Relaxed crystal structures

Y4GaN5 (R-3m), relaxed in r2SCAN:
{"group": "R-3m", "cell": {"a": 3.472, "c": 43.757}, "sites": [["Y", "6c", 0, 0, 0.1989], ["Y", "6c", 0, 0, 0.4019], ["Ga", "3a", 0, 0, 0], ["N", "3b", 0, 0, 0.5], ["N", "6c", 0, 0, 0.0399], ["N", "6c", 0, 0, 0.1026]]}

Y4GaN5 (P2/m), relaxed in r2SCAN:
{"group": "P2/m", "cell": {"a": 6.058, "b": 3.399, "c": 13.837, "beta": 88.85}, "sites": [["Ga", "2m", 0.2057, 0, 0.0329], ["N", "2m", 0.8788, 0, 0.0976], ["N", "2n", 0.3314, 0.5, 0.0965], ["Y", "2m", 0.5261, 0, 0.1877], ["Y", "2n", 0.0129, 0.5, 0.1967], ["N", "2m", 0.177, 0, 0.2972], ["N", "2n", 0.6737, 0.5, 0.2933], ["Y", "2m", 0.8378, 0, 0.3992], ["Y", "2n", 0.34, 0.5, 0.3959], ["N", "1g", 0.5, 0, 0.5], ["N", "1f", 0, 0.5, 0.5]]}

Y4GaN5 (P21/c), relaxed in r2SCAN:
{"group": "P2_1/a", "cell": {"a": 5.941, "b": 6.979, "c": 13.836, "beta": 90.69}, "sites": [["Ga", "4e", 0.1045, 0.1563, 0.9655], ["N", "4e", 0.051, 0.101, 0.097], ["N", "4e", 0.0937, 0.6496, 0.098], ["Y", "4e", 0.7259, 0.1277, 0.1858], ["Y", "4e", 0.7449, 0.6173, 0.1991], ["N", "4e", 0.4089, 0.1296, 0.2937], ["N", "4e", 0.4138, 0.6244, 0.2976], ["Y", "4e", 0.076, 0.1262, 0.3968], ["Y", "4e", 0.0836, 0.625, 0.3988], ["N", "4e", 0.7486, 0.1257, 0.4996]]}

Y4GaN5 (Cmc21), relaxed in r2SCAN:
{"group": "Cmc2_1", "cell": {"a": 3.431, "b": 33.257, "c": 4.971}, "sites": [["Ga", "4a", 0, 0.0292, 0], ["N", "4a", 0, 0.024, 0.3829], ["Y", "4a", 0, 0.5661, 0.4624], ["N", "4a", 0, 0.5671, 0.9425], ["Y", "4a", 0, 0.121, 0.9568], ["N", "4a", 0, 0.1214, 0.4484], ["Y", "4a", 0, 0.6715, 0.4545], ["N", "4a", 0, 0.6711, 0.9505], ["Y", "4a", 0, 0.2245, 0.954], ["N", "4a", 0, 0.2248, 0.4508]]}

Y4GaN5 (Pmn21), relaxed in r2SCAN:
{"group": "Pmn2_1", "cell": {"a": 3.422, "b": 66.402, "c": 4.949}, "sites": [["Ga", "2a", 0, 0.0062, 0], ["N", "2a", 0, 0.0067, 0.3905], ["Ga", "2a", 0, 0.0348, 0.5014], ["N", "2a", 0, 0.0341, 0.8905], ["Ga", "2a", 0, 0.9528, 0.4966], ["N", "2a", 0, 0.9519, 0.8884], ["Ga", "2a", 0, 0.924, 0.0046], ["N", "2a", 0, 0.9256, 0.3888], ["Y", "2a", 0, 0.0951, 0.9635], ["N", "2a", 0, 0.0947, 0.4421], ["Y", "2a", 0, 0.8776, 0.9579], ["N", "2a", 0, 0.8771, 0.4484], ["Y", "2a", 0, 0.1478, 0.9548], ["N", "2a", 0, 0.1475, 0.4514], ["Y", "2a", 0, 0.8257, 0.954], ["N", "2a", 0, 0.8255, 0.4519], ["Y", "2a", 0, 0.2001, 0.9534], ["N", "2a", 0, 0.2, 0.4525], ["Y", "2a", 0, 0.7737, 0.9532], ["N", "2a", 0, 0.7736, 0.4527], ["Y", "2a", 0, 0.2523, 0.953], ["N", "2a", 0, 0.2523, 0.4528], ["Y", "2a", 0, 0.7215, 0.9529], ["N", "2a", 0, 0.7215, 0.4529], ["Y", "2a", 0, 0.3045, 0.9529], ["N", "2a", 0, 0.3045, 0.4529], ["Y", "2a", 0, 0.6694, 0.9529], ["N", "2a", 0, 0.6694, 0.4529], ["Y", "2a", 0, 0.3566, 0.9529], ["N", "2a", 0, 0.3566, 0.453], ["Y", "2a", 0, 0.6173, 0.9529], ["N", "2a", 0, 0.6173, 0.453], ["Y", "2a", 0, 0.4088, 0.9529], ["N", "2a", 0, 0.4088, 0.453], ["Y", "2a", 0, 0.5652, 0.9529], ["N", "2a", 0, 0.5652, 0.453], ["Y", "2a", 0, 0.4609, 0.9529], ["N", "2a", 0, 0.4609, 0.453], ["Y", "2a", 0, 0.513, 0.9529], ["N", "2a", 0, 0.513, 0.453]]}

Y4GaN5 (P1), relaxed in r2SCAN:
{"group": "P1", "cell": {"a": 5.982, "b": 5.895, "c": 4.891, "alpha": 65.82, "beta": 65.19, "gamma": 80.63}, "sites": [["Ga", "1a", 0.04, 0.98, 0.05], ["Y", "1a", 0.5763, 0.8067, 0.8061], ["Y", "1a", 0.1561, 0.6011, 0.6263], ["Y", "1a", 0.7657, 0.4102, 0.4112], ["Y", "1a", 0.3736, 0.1931, 0.2222], ["N", "1a", -0.0363, 0.0143, 0.4555], ["N", "1a", 0.1462, 0.6262, 0.1074], ["N", "1a", 0.7464, 0.4243, 0.9005], ["N", "1a", 0.344, 0.196, 0.7235], ["N", "1a", 0.5355, 0.7972, 0.3218]]}

Y4GaN5 (Pmn21), relaxed in r2SCAN:
{"group": "Pmn2_1", "cell": {"a": 3.356, "b": 16.647, "c": 4.911}, "sites": [["Ga", "2a", 0, 0.047, 0], ["N", "2a", 0, 0.0329, 0.4], ["Y", "2a", 0, 0.8677, 0.9718], ["N", "2a", 0, 0.8626, 0.4626], ["Y", "2a", 0, 0.2385, 0.9688], ["N", "2a", 0, 0.2376, 0.466], ["Y", "2a", 0, 0.6573, 0.968], ["N", "2a", 0, 0.6566, 0.4662], ["Y", "2a", 0, 0.4477, 0.9677], ["N", "2a", 0, 0.4473, 0.4665]]}

Y4GaN5 (Pca21), relaxed in r2SCAN:
{"group": "Pca2_1", "cell": {"a": 4.961, "b": 22.968, "c": 4.943}, "sites": [["Ga", "4a", 0.0621, 0.0394, 0], ["N", "4a", 0.0661, 0.0344, 0.3883], ["Y", "4a", -0.01, 0.1289, 0.4607], ["N", "4a", 0.9911, 0.1292, 0.9495], ["Y", "4a", 0.0024, 0.2353, 0.9579], ["N", "4a", 0.0025, 0.2358, 0.4536], ["Y", "4a", -0.0007, 0.3411, 0.4562], ["N", "4a", -0.0011, 0.3409, 0.9551], ["Y", "4a", 0.0004, 0.447, 0.9558], ["N", "4a", 0.0008, 0.4471, 0.4553]]}

Y4GaN5 (Pmn21), relaxed in r2SCAN:
{"group": "Pmn2_1", "cell": {"a": 3.424, "b": 33.245, "c": 4.955}, "sites": [["Y", "2a", 0, 0.0259, -0.001], ["Y", "2a", 0, 0.13, -0.0008], ["Y", "2a", 0, 0.2339, 0.0001], ["Y", "2a", 0, 0.3375, 0.0037], ["Y", "2a", 0, 0.6078, 0.0094], ["Y", "2a", 0, 0.7132, 0.0009], ["Y", "2a", 0, 0.8177, -0.0005], ["Y", "2a", 0, 0.9218, -0.0009], ["Ga", "2a", 0, 0.4298, 0.0503], ["Ga", "2a", 0, 0.488, 0.5436], ["N", "2a", 0, 0.0258, 0.4989], ["N", "2a", 0, 0.1298, 0.4987], ["N", "2a", 0, 0.2336, 0.498], ["N", "2a", 0, 0.3366, 0.4947], ["N", "2a", 0, 0.4339, 0.4341], ["N", "2a", 0, 0.4848, 0.9333], ["N", "2a", 0, 0.6076, 0.4888], ["N", "2a", 0, 0.7127, 0.4975], ["N", "2a", 0, 0.8174, 0.4985], ["N", "2a", 0, 0.9217, 0.4988]]}
